Relaxed structures from a DFT study of gaseous GaEt2Cl; name: chlorodiethylgallium

They can include metastable forms and fragments. An ion may have rearranged or come apart. Learned potentials proposed many of the starting structures.

The neutral form of GaEt2Cl (4 C, 1 Cl, 1 Ga and 10 H atoms, singlet), relaxed in ωB97X-D3(BJ):
16
pbc="F F F"
Ga 0.055 -0.073 -0.107
C -0.432 -2.687 1.175
C -0.667 -1.183 1.338
H -0.853 -3.261 2.017
H -0.889 -3.068 0.248
H 0.642 -2.923 1.112
H -1.745 -0.956 1.42
H -0.225 -0.814 2.282
C 0.796 2.357 -1.61
C -0.038 1.859 -0.426
H 0.695 3.446 -1.753
H 0.497 1.865 -2.548
H 1.867 2.138 -1.47
H -1.105 2.111 -0.564
H 0.257 2.366 0.51
Cl 1.146 -1.177 -1.625

The cation of GaEt2Cl (4 C, 1 Cl, 1 Ga and 10 H atoms, charge +1, doublet), relaxed in ωB97X-D3(BJ):
16
pbc="F F F"
Ga 1.218 -0.682 0.404
C -1.625 -1.241 -0.028
C -0.249 -1.902 -0.013
H -2.39 -2 -0.252
H -1.886 -0.794 0.944
H -1.708 -0.465 -0.804
H 0.014 -2.353 -0.983
H -0.16 -2.685 0.76
C 0.286 2.077 0.262
C 0.927 1.191 -0.751
H 0.921 2.264 1.141
H -0.716 1.737 0.569
H 0.134 3.063 -0.229
H 0.315 0.82 -1.584
H 1.991 1.351 -0.984
Cl 2.928 -0.382 1.548

The anion of GaEt2Cl (4 C, 1 Cl, 1 Ga and 10 H atoms, charge -1, doublet), relaxed in ωB97X-D3(BJ):
16
pbc="F F F"
Ga 0.5 -0.322 -0.238
C -0.894 -2.671 1.017
C -0.678 -1.165 1.178
H -1.58 -3.102 1.773
H -1.312 -2.898 0.021
H 0.061 -3.219 1.091
H -1.648 -0.634 1.122
H -0.251 -0.936 2.173
C 1.217 2.374 -1.357
C 0.525 1.702 -0.17
H 1.177 3.482 -1.323
H 0.756 2.054 -2.307
H 2.282 2.086 -1.411
H -0.535 2.018 -0.12
H 0.992 2.017 0.783
Cl -0.613 -0.788 -2.232
